Relaxed structures: Pbcn FeAl3Si2(001) on P4/nmm LaCuOS(001)

2 cells of FeAl3Si2(001) on 5 of LaCuOS(001), with [1-10] along [120]; the film is strained by +4.3% and +4.2% in the plane and −1.4% along its normal. The learned potential PET-MAD placed the film on the substrate, for up to three pairs of terminations. DFT then relaxed up to 6 Å on each side of the interface, with the rest of the substrate held and the rest of the film rigid, and the same atoms of each slab alone.

The interface (36 Al, 30 Cu, 12 Fe, 30 La, 30 O, 30 S and 24 Si atoms), relaxed in r2SCAN+rVV10:
192
Lattice="3.9645 7.929 0 -7.929 3.9645 0 0 0 51.2" pbc="T T F"
Cu -3.971 3.955 6.552
Cu -0.006 3.955 6.552
Cu -3.971 7.919 6.552
Cu -0.006 7.919 6.552
Cu 3.958 7.919 6.552
S 0.002 1.972 7.337
S -3.963 5.936 7.337
S 0.002 5.936 7.337
S -3.963 9.901 7.337
S 0.002 9.901 7.337
La -5.944 3.966 9.088
La -1.98 3.966 9.088
La -5.944 7.93 9.088
La -1.98 7.93 9.088
La 1.984 7.93 9.088
O -1.981 1.983 10.346
O -7.927 3.965 10.327
O -3.962 3.965 10.327
O 0.003 3.965 10.327
O -5.945 5.948 10.346
O -1.981 5.948 10.346
O 1.984 5.948 10.346
O -3.962 7.929 10.327
O 0.003 7.929 10.327
O -1.981 9.912 10.346
La -3.963 1.982 11.607
La 0.002 1.982 11.607
La -3.963 5.947 11.607
La 0.002 5.947 11.607
La -3.963 9.911 11.607
S -5.947 3.965 13.2
S -1.982 3.965 13.2
S 1.982 3.965 13.2
S -1.982 7.929 13.2
S 1.982 7.929 13.2
Cu 0 0 14.547
Cu -1.982 1.982 14.547
Cu -3.965 3.965 14.547
Cu 0 3.965 14.547
Cu -5.947 5.947 14.547
Cu -1.982 5.947 14.547
Cu 1.982 5.947 14.547
Cu -3.965 7.929 14.547
Cu 0 7.929 14.547
Cu -1.982 9.911 14.547
S -3.964 1.982 15.895
S 0 1.982 15.895
S -3.965 5.947 15.895
S 0 5.947 15.895
S -3.965 9.911 15.895
La -5.947 3.965 17.513
La -1.982 3.965 17.513
La 1.982 3.965 17.513
La -1.982 7.929 17.513
La 1.982 7.929 17.513
O 0 0 18.779
O -1.982 1.982 18.779
O -3.965 3.965 18.779
O 0 3.965 18.779
O -5.947 5.947 18.779
O -1.982 5.947 18.779
O 1.982 5.947 18.779
O -3.965 7.929 18.779
O 0 7.929 18.779
O -1.982 9.911 18.779
La -3.964 1.982 20.045
La 0 1.982 20.045
La -3.965 5.947 20.045
La 0 5.947 20.045
La -3.965 9.911 20.045
S -5.947 3.965 21.664
S -1.982 3.965 21.664
S 1.982 3.965 21.664
S -1.982 7.929 21.664
S 1.982 7.929 21.664
Cu 0 0 23.012
Cu -1.982 1.982 23.012
Cu -3.965 3.965 23.012
Cu 0 3.965 23.012
Cu -5.947 5.947 23.012
Cu -1.982 5.947 23.012
Cu 1.982 5.947 23.012
Cu -3.965 7.929 23.012
Cu 0 7.929 23.012
Cu -1.982 9.911 23.012
S -3.964 1.982 24.359
S 0 1.982 24.359
S -3.965 5.947 24.359
S 0 5.947 24.359
S -3.965 9.911 24.359
La -5.954 3.947 25.991
La -2.021 3.98 25.965
La 1.974 3.96 25.961
La -1.969 7.933 25.988
La 1.966 7.921 25.975
O -2.024 1.985 27.242
O -0.044 3.971 27.178
O -5.957 5.923 27.222
O 1.968 5.95 27.211
O -3.95 7.93 27.191
O -3.978 3.961 27.296
O -1.991 5.95 27.274
O -0.003 7.931 27.289
O 3.952 7.912 27.266
O -1.978 9.913 27.299
La -0.043 2.005 28.45
La -0.001 5.923 28.53
La -3.975 5.973 28.52
La -3.997 9.878 28.521
La -0.003 9.908 28.551
S 1.957 3.942 29.671
S 2.021 7.883 30.149
S -1.99 7.973 30.171
S -1.931 4.005 30.296
S -5.812 3.933 30.464
Cu -6.442 6.235 31.131
Cu -0.083 0.454 31.589
Cu -2.135 5.982 31.558
Cu -5.586 8.458 31.769
Cu -4.426 2.898 32.017
Al -0.734 2.905 32.014
Al 1.657 6.848 32.134
Al -3.062 8.536 32.111
Al -4.463 5.413 32.227
Al -0.331 5.386 33.314
Al -6.496 3.411 33.512
Al -6.349 6.808 33.523
Al -0.289 8.789 33.513
Si -0.932 0.684 33.759
Si -3.047 3.265 33.826
Si -2.763 6.538 33.773
Si -5.037 9.197 33.817
Fe -0.774 2.996 34.49
Fe 1.331 7.03 34.513
Fe -2.673 8.931 34.472
Fe -4.642 4.941 34.556
Si -4.961 2.613 35.446
Si 0.912 4.648 35.435
Si -6.969 5.236 35.42
Si -0.97 7.218 35.428
Al -2.569 1.394 35.634
Al -2.134 4.842 35.632
Al -4.532 7.294 35.571
Al -4.176 10.775 35.641
Al -0.669 2.863 36.842
Al -2.642 8.797 36.829
Al -4.564 4.873 36.857
Al 1.348 6.859 36.851
Al -4.74 2.433 38.112
Al 1.207 4.415 38.112
Al -7.022 4.956 38.103
Al -1.075 6.939 38.103
Si -2.333 1.218 38.279
Si -2.279 4.529 38.288
Si -4.316 7.165 38.279
Si -4.261 10.476 38.288
Fe -0.633 2.832 39.157
Fe -4.597 4.812 39.156
Fe 1.35 6.795 39.156
Fe -2.616 8.779 39.157
Si -6.296 3.202 40.036
Si -0.349 5.184 40.036
Si -6.248 6.509 40.031
Si -0.301 8.491 40.031
Al -0.769 0.454 40.202
Al -3.059 2.97 40.206
Al -2.751 6.401 40.202
Al -5.041 8.916 40.206
Al -0.649 2.881 41.469
Al -4.6 4.855 41.466
Al 1.347 6.838 41.466
Al -2.631 8.827 41.469
Al -6.496 3.342 42.71
Al -0.549 5.324 42.71
Al -6.146 6.757 42.7
Al -0.2 8.739 42.7
Si -0.989 0.607 42.871
Si -2.971 3.247 42.871
Si -2.972 6.553 42.871
Si -4.953 9.193 42.871
Fe -0.651 2.985 43.758
Fe -4.667 4.951 43.755
Fe 1.28 6.933 43.755
Fe -2.634 8.932 43.758
Si -4.827 2.598 44.488
Si 1.12 4.581 44.488
Si -7.041 5.175 44.489
Si -1.095 7.157 44.489
Al -2.49 1.424 44.744
Al -2.265 4.806 44.742
Al -4.472 7.371 44.744
Al -4.247 10.753 44.742

The strained slab of Pbcn FeAl3Si2(001) alone (36 Al, 12 Fe and 24 Si atoms), relaxed in r2SCAN+rVV10:
72
Lattice="3.9645 7.929 0 -7.929 3.9645 0 0 0 25.6" pbc="T T F"
Al -1.004 2.902 6.497
Al 1.395 7.111 6.494
Al -3.972 5.479 6.603
Al -3.358 8.153 6.623
Al -0.42 8.817 7.668
Si -3.223 3.226 7.806
Al -6.308 6.8 7.814
Si -0.926 0.643 7.923
Al -6.543 3.445 7.934
Al -0.546 5.41 7.852
Si -5.22 9.252 7.94
Si -2.779 6.544 8.499
Fe -0.721 2.939 8.906
Fe -4.697 4.949 8.895
Fe 1.273 6.938 8.939
Fe -2.707 8.948 8.851
Al -2.567 1.387 9.845
Si -4.934 2.579 9.757
Si 0.938 4.579 9.78
Si -7.014 5.237 9.784
Si -0.903 7.386 9.787
Al -2.356 4.487 9.921
Al -4.274 10.725 9.906
Al -4.68 7.41 9.974
Al -0.682 2.847 11.204
Al -4.698 4.896 11.199
Al 1.33 6.867 11.213
Al -2.704 8.86 11.184
Al -4.787 2.422 12.464
Al 1.16 4.404 12.464
Al -7.069 4.945 12.456
Al -1.122 6.927 12.456
Si -2.381 1.207 12.631
Si -2.326 4.518 12.64
Si -4.363 7.154 12.631
Si -4.309 10.465 12.64
Fe -0.68 2.821 13.51
Fe -4.644 4.801 13.508
Fe 1.303 6.784 13.508
Fe -2.663 8.768 13.51
Si -6.343 3.191 14.388
Si -0.396 5.173 14.388
Si -6.295 6.498 14.383
Si -0.348 8.48 14.383
Al -0.816 0.443 14.555
Al -3.106 2.958 14.558
Al -2.799 6.39 14.555
Al -5.088 8.905 14.558
Al -0.696 2.869 15.821
Al -4.647 4.844 15.818
Al 1.3 6.826 15.818
Al -2.678 8.816 15.821
Al -6.543 3.331 17.062
Al -0.597 5.313 17.062
Al -6.194 6.746 17.052
Al -0.247 8.728 17.052
Si -1.036 0.595 17.223
Si -3.018 3.235 17.223
Si -3.019 6.542 17.223
Si -5 9.182 17.223
Fe -0.699 2.974 18.11
Fe -4.714 4.939 18.107
Fe 1.233 6.922 18.107
Fe -2.681 8.921 18.11
Si -4.874 2.587 18.84
Si 1.073 4.569 18.84
Si -7.088 5.163 18.841
Si -1.142 7.146 18.841
Al -2.537 1.413 19.096
Al -2.312 4.795 19.094
Al -4.519 7.36 19.096
Al -4.294 10.742 19.094

The interface (36 Al, 30 Cu, 12 Fe, 30 La, 30 O, 30 S and 24 Si atoms), relaxed in r2SCAN+rVV10:
192
Lattice="3.9645 7.929 0 -7.929 3.9645 0 0 0 53.76" pbc="T T F"
Cu -3.971 3.955 7.413
Cu -0.006 3.955 7.413
Cu -3.971 7.919 7.413
Cu -0.006 7.919 7.413
Cu 3.958 7.919 7.413
S 0.002 1.972 8.197
S -3.963 5.936 8.197
S 0.002 5.936 8.197
S -3.963 9.901 8.197
S 0.002 9.901 8.197
La -5.944 3.966 9.95
La -1.98 3.966 9.95
La -5.944 7.93 9.95
La -1.98 7.93 9.95
La 1.984 7.93 9.95
O -1.981 1.983 11.207
O -7.927 3.965 11.188
O -3.962 3.965 11.188
O 0.003 3.965 11.188
O -5.945 5.948 11.207
O -1.981 5.948 11.207
O 1.984 5.948 11.207
O -3.962 7.929 11.188
O 0.003 7.929 11.188
O -1.981 9.912 11.207
La -3.963 1.982 12.467
La 0.002 1.982 12.467
La -3.963 5.947 12.467
La 0.002 5.947 12.467
La -3.963 9.911 12.467
S -5.947 3.965 14.061
S -1.982 3.965 14.061
S 1.982 3.965 14.061
S -1.982 7.929 14.061
S 1.982 7.929 14.061
Cu 0 0 15.408
Cu -1.982 1.982 15.408
Cu -3.965 3.965 15.408
Cu 0 3.965 15.408
Cu -5.947 5.947 15.408
Cu -1.982 5.947 15.408
Cu 1.982 5.947 15.408
Cu -3.965 7.929 15.408
Cu 0 7.929 15.408
Cu -1.982 9.911 15.408
S -3.964 1.982 16.756
S 0 1.982 16.756
S -3.965 5.947 16.756
S 0 5.947 16.756
S -3.965 9.911 16.756
La -5.947 3.965 18.374
La -1.982 3.965 18.374
La 1.982 3.965 18.374
La -1.982 7.929 18.374
La 1.982 7.929 18.374
O 0 0 19.64
O -1.982 1.982 19.64
O -3.965 3.965 19.64
O 0 3.965 19.64
O -5.947 5.947 19.64
O -1.982 5.947 19.64
O 1.982 5.947 19.64
O -3.965 7.929 19.64
O 0 7.929 19.64
O -1.982 9.911 19.64
La -3.964 1.982 20.906
La 0 1.982 20.906
La -3.965 5.947 20.906
La 0 5.947 20.906
La -3.965 9.911 20.906
S -5.947 3.965 22.525
S -1.982 3.965 22.525
S 1.982 3.965 22.525
S -1.982 7.929 22.525
S 1.982 7.929 22.525
Cu 0 0 23.872
Cu -1.982 1.982 23.872
Cu -3.965 3.965 23.872
Cu 0 3.965 23.872
Cu -5.947 5.947 23.872
Cu -1.982 5.947 23.872
Cu 1.982 5.947 23.872
Cu -3.965 7.929 23.872
Cu 0 7.929 23.872
Cu -1.982 9.911 23.872
S -3.964 1.982 25.22
S 0 1.982 25.22
S -3.965 5.947 25.22
S 0 5.947 25.22
S -3.965 9.911 25.22
La -5.976 3.984 26.823
La -1.963 3.994 26.818
La -1.98 7.929 26.837
La 1.99 3.998 26.873
La 1.989 7.921 26.86
O -1.974 2.007 28.047
O -3.971 3.993 28.023
O 0.001 4.011 28.122
O -5.948 5.966 28.074
O -1.956 5.966 28.141
O 0.003 7.919 28.121
O 3.951 7.928 28.132
O -3.945 7.953 28.116
O -2.008 9.913 28.091
O 1.987 5.967 28.209
La -3.974 2.023 29.292
La -0.005 2.016 29.369
La -3.954 5.938 29.361
La -0.007 5.965 29.441
La -3.937 9.911 29.431
S -5.907 7.762 30.835
S -5.927 3.951 30.87
S -2.163 3.929 30.976
S -1.886 7.927 31.15
S 1.964 8.376 31.052
Cu -5.783 5.859 32.254
Cu -1.474 10.032 32.32
Cu -7.711 4.299 32.371
Al -2.86 2.113 32.504
Cu -2.097 5.455 32.595
Cu 2.092 6.923 32.782
Al -5.607 8.446 32.969
Si -3.732 10.073 33.427
Al -2.195 7.982 33.506
Al 0.012 2.369 33.852
Al -5.768 3.889 33.965
Al 0.135 5.754 34.014
Si -4.596 6.236 34.212
Si -2.323 3.677 34.366
Si 1.257 8.1 34.54
Fe -4.133 2.067 34.803
Fe -2.273 5.974 34.949
Fe 3.742 7.937 34.932
Fe 1.603 3.814 35.063
Al 2.387 6.017 35.652
Si -0.756 7.646 35.746
Si -2.597 10.105 35.806
Si -0.523 4.213 35.93
Si -6.532 5.574 35.888
Al -4.124 4.366 36.022
Al -3.733 7.825 35.97
Al -1.668 1.861 36.079
Al 3.74 7.779 37.243
Al -0.236 9.812 37.196
Al 1.823 3.926 37.295
Al -2.209 5.858 37.254
Al -0.638 3.987 38.511
Al -6.273 5.393 38.503
Al -0.326 7.375 38.503
Al -2.62 9.934 38.511
Si -1.834 1.571 38.679
Si -3.864 4.188 38.687
Si 2.083 6.17 38.687
Si -3.816 7.518 38.679
Fe 1.784 3.825 39.557
Fe -2.18 5.805 39.555
Fe 3.767 7.787 39.555
Fe -0.198 9.772 39.557
Si 0.105 2.206 40.43
Si -5.801 3.554 40.436
Si 0.146 5.536 40.436
Si -1.877 8.153 40.43
Al -2.304 3.408 40.605
Al -4.609 5.969 40.602
Al 1.337 7.951 40.602
Al -4.287 9.355 40.605
Al 1.744 3.865 41.845
Al -0.238 9.811 41.845
Al -2.21 5.865 41.884
Al 3.737 7.848 41.884
Al -5.711 3.783 43.118
Al 0.235 5.766 43.118
Al -0.089 2.382 43.16
Al -2.071 8.329 43.16
Si -2.547 3.577 43.273
Si -4.562 6.236 43.3
Si 1.384 8.219 43.3
Si -4.529 9.524 43.273
Fe 1.759 3.986 44.116
Fe -0.224 9.933 44.116
Fe -2.225 5.961 44.188
Fe 3.721 7.943 44.188
Si -0.766 4.239 44.959
Si -6.436 5.484 44.999
Si -0.489 7.467 44.999
Si -2.748 10.186 44.959
Al -1.816 1.803 45.191
Al -4.013 4.426 45.19
Al 1.934 6.408 45.19
Al -3.798 7.75 45.191
Al 1.335 3.726 46.428
Al -0.647 9.673 46.428

The strained slab of Pbcn FeAl3Si2(001) alone (36 Al, 12 Fe and 24 Si atoms), relaxed in r2SCAN+rVV10:
72
Lattice="3.9645 7.929 0 -7.929 3.9645 0 0 0 26.88" pbc="T T F"
Al -3.519 2.076 6.523
Al -5.5 8.021 6.523
Al -5.75 3.86 7.83
Al 0.197 5.843 7.831
Al 0.007 2.409 7.851
Al -1.974 8.357 7.851
Si -2.257 3.763 8.011
Si -4.452 6.146 7.954
Si 1.494 8.129 7.955
Si -4.24 9.709 8.011
Fe 1.77 3.995 8.84
Fe -2.154 6.003 8.82
Fe 3.792 7.984 8.82
Fe -0.212 9.943 8.841
Si -0.494 4.292 9.745
Si -6.375 5.636 9.72
Si -0.428 7.619 9.72
Si -2.476 10.239 9.745
Al -1.756 1.839 9.834
Al -3.739 7.786 9.834
Al -3.971 4.373 9.868
Al 1.976 6.354 9.868
Al 1.854 3.926 11.138
Al -2.134 5.941 11.12
Al 3.812 7.923 11.12
Al -0.128 9.874 11.138
Al -0.572 4.038 12.393
Al -6.207 5.444 12.384
Al -0.26 7.426 12.384
Al -2.554 9.984 12.393
Si -1.768 1.622 12.56
Si -3.798 4.239 12.569
Si 2.149 6.221 12.569
Si -3.75 7.569 12.56
Fe 1.85 3.876 13.438
Fe -2.114 5.855 13.436
Fe 3.833 7.838 13.436
Fe -0.132 9.822 13.438
Si 0.171 2.257 14.311
Si -5.735 3.604 14.317
Si 0.212 5.587 14.317
Si -1.811 8.204 14.311
Al -2.238 3.458 14.486
Al -4.543 6.019 14.483
Al 1.403 8.002 14.483
Al -4.221 9.405 14.486
Al 1.81 3.915 15.726
Al -0.172 9.862 15.726
Al -2.144 5.916 15.765
Al 3.803 7.898 15.765
Al -0.023 2.433 17.042
Al -5.645 3.834 16.999
Al 0.302 5.816 16.999
Al -2.005 8.379 17.042
Si -2.481 3.627 17.154
Si -4.496 6.287 17.181
Si 1.45 8.269 17.181
Si -4.463 9.574 17.154
Fe 1.825 4.037 17.997
Fe -0.158 9.984 17.997
Fe -2.159 6.011 18.069
Fe 3.788 7.993 18.069
Si -0.7 4.29 18.841
Si -2.682 10.236 18.841
Si -6.37 5.535 18.88
Si -0.423 7.517 18.88
Al -1.75 1.854 19.073
Al -3.947 4.476 19.071
Al 2 6.458 19.071
Al -3.732 7.801 19.073
Al 1.401 3.777 20.309
Al -0.581 9.724 20.309

The interface (36 Al, 30 Cu, 12 Fe, 30 La, 30 O, 30 S and 24 Si atoms), relaxed in r2SCAN+rVV10:
192
Lattice="3.9645 7.929 0 -7.929 3.9645 0 0 0 53.76" pbc="T T F"
Cu -3.971 3.955 7.458
Cu -0.006 3.955 7.458
Cu -3.971 7.919 7.458
Cu -0.006 7.919 7.458
Cu 3.958 7.919 7.458
S 0.002 1.972 8.243
S -3.963 5.936 8.243
S 0.002 5.936 8.243
S -3.963 9.901 8.243
S 0.002 9.901 8.243
La -5.944 3.966 9.995
La -1.98 3.966 9.995
La -5.944 7.93 9.995
La -1.98 7.93 9.995
La 1.984 7.93 9.995
O -7.927 3.965 11.234
O -3.962 3.965 11.234
O 0.003 3.965 11.234
O -3.962 7.929 11.234
O 0.003 7.929 11.234
O -1.981 1.983 11.252
O -5.945 5.948 11.252
O -1.981 5.948 11.252
O 1.984 5.948 11.252
O -1.981 9.912 11.252
La -3.963 1.982 12.513
La 0.002 1.982 12.513
La -3.963 5.947 12.513
La 0.002 5.947 12.513
La -3.963 9.911 12.513
S -5.947 3.965 14.106
S -1.982 3.965 14.106
S 1.982 3.965 14.106
S -1.982 7.929 14.106
S 1.982 7.929 14.106
Cu 0 0 15.453
Cu -1.982 1.982 15.453
Cu -3.965 3.965 15.453
Cu 0 3.965 15.453
Cu -5.947 5.947 15.453
Cu -1.982 5.947 15.453
Cu 1.982 5.947 15.453
Cu -3.965 7.929 15.453
Cu 0 7.929 15.453
Cu -1.982 9.911 15.453
S -3.964 1.982 16.801
S 0 1.982 16.801
S -3.965 5.947 16.801
S 0 5.947 16.801
S -3.965 9.911 16.801
La -5.947 3.965 18.42
La -1.982 3.965 18.42
La 1.982 3.965 18.42
La -1.982 7.929 18.42
La 1.982 7.929 18.42
O 0 0 19.686
O -1.982 1.982 19.686
O -3.965 3.965 19.686
O 0 3.965 19.686
O -5.947 5.947 19.686
O -1.982 5.947 19.686
O 1.982 5.947 19.686
O -3.965 7.929 19.686
O 0 7.929 19.686
O -1.982 9.911 19.686
La -3.964 1.982 20.952
La 0 1.982 20.952
La -3.965 5.947 20.952
La 0 5.947 20.952
La -3.965 9.911 20.952
S -5.947 3.965 22.57
S -1.982 3.965 22.57
S 1.982 3.965 22.57
S -1.982 7.929 22.57
S 1.982 7.929 22.57
Cu 0 0 23.918
Cu -1.982 1.982 23.918
Cu -3.965 3.965 23.918
Cu 0 3.965 23.918
Cu -5.947 5.947 23.918
Cu -1.982 5.947 23.918
Cu 1.982 5.947 23.918
Cu -3.965 7.929 23.918
Cu 0 7.929 23.918
Cu -1.982 9.911 23.918
S -3.964 1.982 25.265
S 0 1.982 25.265
S -3.965 5.947 25.265
S 0 5.947 25.265
S -3.965 9.911 25.265
La -5.923 4.016 26.885
La -1.962 4.003 26.908
La 1.993 4.017 26.88
La -1.944 7.978 26.875
La 2.008 7.995 26.9
O -5.93 5.989 28.134
O -1.936 5.996 28.144
O -3.937 7.988 28.078
O -1.953 9.976 28.145
O 0.017 0.066 28.167
O -1.964 2.04 28.235
O -3.938 4.008 28.186
O 0.02 4.022 28.158
O 2.005 6.016 28.168
O 0.041 8.003 28.16
La 0.042 2.05 29.442
La -3.93 6.03 29.399
La 0.034 6.02 29.437
La -3.929 9.959 29.403
La -3.969 2.033 29.461
S -5.845 7.883 30.837
S -1.978 8.059 30.787
S -5.991 4.096 31.066
S -1.728 4.267 31.234
S 1.973 8.156 31.347
Cu -5.856 6.093 32.324
Cu -2.179 6.361 32.272
Cu -4.69 8.825 32.444
Cu -2.081 2.292 32.454
Cu -1.964 9.033 32.842
Al -6.381 3.438 33.264
Al 1.85 6.998 33.409
Al -0.61 4.836 33.507
Al -3.841 5.14 33.741
Si -0.048 9.759 33.948
Si 1.728 3.812 33.98
Si -0.607 1.783 34.209
Si -2.798 7.422 34.219
Fe -6.317 5.407 34.716
Fe -0.395 7.337 34.704
Fe -4.331 9.297 34.694
Fe -2.311 3.331 34.774
Si -4.037 11.57 35.401
Si -4.723 3.664 35.596
Si -1.94 5.572 35.629
Si 1.22 5.75 35.622
Al 1.469 8.75 35.724
Al -1.973 9.318 35.686
Al -4.639 6.882 35.823
Al 0.032 3.478 35.932
Al -2.497 3.256 37.034
Al -6.506 5.29 37.002
Al -0.504 7.386 37.002
Al -4.423 9.327 36.997
Al -4.911 3.473 38.27
Al 1.053 5.49 38.255
Al -2.332 5.728 38.254
Al 3.574 7.724 38.27
Si -0.153 3.034 38.448
Si -4.752 6.95 38.439
Si 1.195 8.933 38.439
Si -2.135 8.981 38.448
Fe -2.498 3.332 39.317
Fe -6.465 5.314 39.315
Fe -0.518 7.297 39.315
Fe -4.48 9.279 39.317
Si -4.117 5.011 40.19
Si -0.787 4.971 40.196
Si 1.83 6.994 40.19
Si -2.769 10.918 40.196
Al -0.933 1.474 40.365
Al 1.628 3.779 40.362
Al -2.915 7.421 40.365
Al -0.354 9.726 40.362
Al -2.453 3.371 41.626
Al -6.415 5.32 41.624
Al -0.469 7.302 41.624
Al -4.435 9.317 41.626
Al -0.526 4.884 42.882
Al -3.957 5.272 42.878
Al 1.99 7.254 42.878
Al -2.508 10.831 42.882
Si -0.734 1.741 43.062
Si -6.006 7.648 43.062
Si -2.716 7.688 43.062
Si -0.059 9.63 43.062
Fe -2.33 3.395 43.928
Fe -6.292 5.37 43.926
Fe -0.345 7.352 43.926
Fe -4.312 9.342 43.928
Si -4.655 3.584 44.704
Si 1.292 5.566 44.704
Si -2.095 5.803 44.72
Si 3.852 7.786 44.72
Al 0.092 3.199 45.024
Al -4.47 6.975 45.025
Al 1.476 8.957 45.025
Al -1.891 9.146 45.024
Al -2.518 3.775 46.312
Al -6.196 4.94 46.309
Al -0.249 6.923 46.309
Al -4.5 9.722 46.312

The strained slab of Pbcn FeAl3Si2(001) alone (36 Al, 12 Fe and 24 Si atoms), relaxed in r2SCAN+rVV10:
72
Lattice="3.9645 7.929 0 -7.929 3.9645 0 0 0 25.6" pbc="T T F"
Al -0.488 5.155 6.491
Al -3.839 5.301 6.49
Al 2.108 7.283 6.49
Al -2.471 11.101 6.491
Si -0.659 1.74 6.769
Si 1.901 3.966 6.768
Si -2.64 7.686 6.769
Si -0.081 9.913 6.768
Fe -2.284 3.506 7.506
Fe -6.267 5.542 7.506
Fe -0.319 7.525 7.506
Fe -4.265 9.452 7.506
Si -4.654 3.851 8.4
Si -2.009 5.827 8.402
Si 1.294 5.833 8.4
Si -3.991 11.773 8.402
Al 0.063 3.409 8.546
Al -4.449 7.029 8.541
Al 1.499 9.011 8.541
Al -1.919 9.355 8.545
Al -2.374 3.493 9.791
Al -6.346 5.498 9.79
Al -0.399 7.48 9.79
Al -4.356 9.439 9.791
Al -4.814 3.629 11.039
Al 1.133 5.611 11.039
Al -2.259 5.902 11.046
Al 3.688 7.884 11.046
Si -0.07 3.193 11.224
Si -4.669 7.11 11.215
Si -2.053 9.14 11.224
Si 1.278 9.092 11.215
Fe -2.415 3.491 12.094
Fe -6.382 5.474 12.092
Fe -0.436 7.456 12.092
Fe -4.398 9.438 12.094
Si -0.704 5.13 12.972
Si -4.034 5.171 12.967
Si 1.913 7.153 12.967
Si -2.687 11.077 12.972
Al -0.85 1.633 13.142
Al 1.711 3.938 13.139
Al -2.833 7.58 13.142
Al -0.272 9.885 13.139
Al -2.37 3.53 14.402
Al -6.332 5.479 14.4
Al -0.386 7.461 14.4
Al -4.352 9.477 14.402
Al -0.443 5.043 15.659
Al -3.874 5.431 15.654
Al 2.073 7.413 15.654
Al -2.425 10.99 15.659
Si -0.651 1.9 15.838
Si -5.923 7.808 15.838
Si -2.633 7.847 15.838
Si 0.024 9.79 15.838
Fe -2.248 3.555 16.704
Fe -6.209 5.529 16.702
Fe -0.262 7.512 16.702
Fe -4.23 9.501 16.704
Si -0.03 0.016 17.496
Si -4.572 3.743 17.48
Si 1.375 5.725 17.48
Si -2.013 5.963 17.496
Al 0.174 3.358 17.8
Al -4.388 7.135 17.801
Al 1.559 9.117 17.801
Al -1.808 9.305 17.8
Al -2.435 3.935 19.088
Al -6.114 5.1 19.085
Al -0.167 7.082 19.085
Al -4.418 9.881 19.088
